Relaxed surfaces of MoSi2N4 (R3m)

Miller indices refer to the conventional cell with roughly a = 2.9 Å, c = 30.0 Å. A slab's termination, or an adsorbate's site, needn't be the most stable one. Unless it was free, the lattice is the bulk crystal's, which may come from another functional.

A (0001) slab (2 Mo, 8 N and 4 Si atoms), relaxed in r2SCAN+rVV10 with the first 6 atoms held:
14
Lattice="2.8834 0 0 -1.4417 2.4971 0 0 0 31.5865" pbc="T T F"
N 1.442 0.832 12.046
Si 1.442 0.832 13.79
N 0 0 14.299
N 0 1.665 17.288
Si 0 0 17.792
N 0 0 19.538
N 0 0 7.286
Si 1.442 0.832 7.795
N 1.442 0.832 9.54
Mo 0 0 10.793
Mo 0 1.665 20.791
N 0 0 22.044
Si 0 0 23.789
N 0 1.665 24.298

A (11-20) slab (8 Mo, 32 N and 16 Si atoms), relaxed in r2SCAN+rVV10:
56
Lattice="4.9941 0 0 1.6647 9.9978 0 0 0 24.6718" pbc="T T F"
N 4.949 1.235 7.173
N 1.625 8.749 7.179
N 1.658 3.525 7.299
N 3.358 6.484 7.296
Mo 3.173 9.991 7.343
Si 5.184 2.862 7.501
Si 1.875 7.118 7.498
Mo 4.066 -0.001 8.638
N 2.46 1.25 8.71
Si 2.483 3.048 8.665
N 4.16 3.49 8.739
N 5.841 6.51 8.741
Si 4.167 6.955 8.67
N 4.128 8.752 8.72
N 4.962 1.241 10.133
N 1.635 8.76 10.136
Mo 1.647 0.003 10.164
Si 5.001 2.998 10.188
N 1.674 3.49 10.18
N 3.352 6.514 10.181
Si 1.684 7.001 10.189
Mo 4.147 0.003 11.601
N 2.486 1.245 11.617
Si 2.5 2.996 11.608
N 4.165 3.495 11.621
N 5.84 6.51 11.622
Si 4.175 7.006 11.609
N 4.152 8.759 11.617
N 3.343 6.51 13.05
Mo 1.65 0.003 13.071
N 4.983 1.245 13.055
Si 4.997 2.996 13.064
N 1.668 3.495 13.05
Si 1.678 7.006 13.063
N 1.655 8.759 13.054
Mo 4.144 0.003 14.508
N 2.465 1.241 14.539
Si 2.503 2.998 14.484
N 4.171 3.49 14.492
N 5.849 6.514 14.491
Si 4.181 7.001 14.483
N 4.132 8.76 14.536
N 1.662 3.49 15.933
N 3.344 6.51 15.931
Mo 1.569 -0.001 16.033
N 4.957 1.25 15.961
Si 4.98 3.048 16.007
Si 1.67 6.955 16.002
N 1.631 8.752 15.952
Si 2.687 2.862 17.17
Si 4.372 7.118 17.174
Mo 5.671 9.991 17.329
N 4.156 3.525 17.373
N 5.855 6.484 17.376
N 2.452 1.235 17.499
N 4.122 8.749 17.493

A (0 1 -1 17) slab (8 Mo, 32 N and 16 Si atoms), relaxed in r2SCAN+rVV10 with the first 33 atoms held:
56
Lattice="2.8834 0 0 1.4417 17.3257 0 0 0 30.4592" pbc="T T F"
Si 1.442 9.459 11.613
N 2.883 8.489 11.681
Si 1.442 1.712 12.187
N 1.442 15.992 12.204
N 1.442 10.467 13.039
N 2.883 1.325 13.083
N 1.442 6.449 13.122
Si 2.883 7.42 13.054
Mo 1.442 12.549 13.101
N 2.883 13.952 13.645
Si 1.442 16.998 13.628
Si 1.442 5.38 14.495
N 2.883 8.427 14.48
Mo 2.883 10.51 14.542
N 2.883 16.612 14.524
N 2.883 4.41 14.563
N 1.442 11.913 15.086
Si 2.883 14.959 15.069
Si 2.883 3.341 15.936
N 1.442 6.388 15.921
N 1.442 2.37 16.004
Mo 1.442 8.471 15.983
N 1.442 14.572 15.965
N 2.883 9.874 16.526
Si 1.442 12.919 16.51
N 2.883 0.331 17.445
Si 1.442 1.302 17.377
N 2.883 4.349 17.361
Mo 2.883 6.431 17.424
N 2.883 12.533 17.405
N 1.442 7.834 17.967
Si 2.883 10.88 17.951
N 1.442 10.494 18.846
N 1.442 14.582 7.35
Si 2.883 15.565 7.433
N 2.883 12.574 8.82
Si 1.442 13.542 8.771
N 2.883 16.57 8.757
N 1.442 10.528 10.237
Si 2.883 11.498 10.189
N 1.442 14.597 10.163
Mo 1.442 16.727 10.204
N 1.442 0.707 10.821
N 2.883 12.519 11.598
Mo 2.883 14.607 11.661
N 1.442 2.323 18.857
Mo 1.442 4.414 18.858
N 2.883 5.802 19.397
Si 1.442 8.84 19.41
Mo 2.883 2.477 20.288
N 2.883 8.453 20.28
N 1.442 3.786 20.826
Si 2.883 6.801 20.884
N 1.442 6.423 21.718
Si 1.442 4.751 22.405
N 2.883 4.322 23.072

A (0 1 -1 11) slab (6 Mo, 24 N and 12 Si atoms), relaxed in r2SCAN+rVV10 with the first 21 atoms held:
42
Lattice="2.8834 0 0 1.4417 13.5568 0 0 0 28.7945" pbc="T T F"
Mo 1.442 6.314 11.771
N 2.883 7.801 12.003
N 1.442 4.266 12.152
N 2.883 10.586 12.297
Si 2.883 1.292 12.815
N 1.442 0.358 13.088
Si 2.883 9.087 13.181
Mo 2.883 4.628 13.612
N 1.442 6.114 13.845
N 2.883 2.579 13.994
N 1.442 8.9 14.138
Si 2.883 13.162 14.656
N 1.442 12.228 14.929
Si 1.442 7.4 15.023
Mo 1.442 2.941 15.454
N 2.883 4.428 15.686
N 1.442 0.893 15.835
N 2.883 7.213 15.98
Si 1.442 11.476 16.498
N 2.883 10.542 16.771
Si 2.883 5.714 16.864
Si 1.442 6.33 7.359
N 2.883 5.347 7.549
N 1.442 7.556 8.505
Si 2.883 4.655 9.153
N 1.442 3.724 9.422
Mo 2.883 8.031 9.87
N 1.442 9.454 10.163
N 2.883 5.97 10.313
Si 1.442 2.972 10.987
N 2.883 2.035 11.24
Si 1.442 10.625 11.338
Mo 2.883 1.275 17.283
N 1.442 2.745 17.513
N 1.442 12.791 17.722
N 1.442 5.518 17.799
Si 1.442 4.045 18.751
Mo 2.883 13.244 19.091
N 2.883 1.082 19.338
N 2.883 3.849 19.645
Si 2.883 2.363 20.673
N 1.442 2.088 21.418
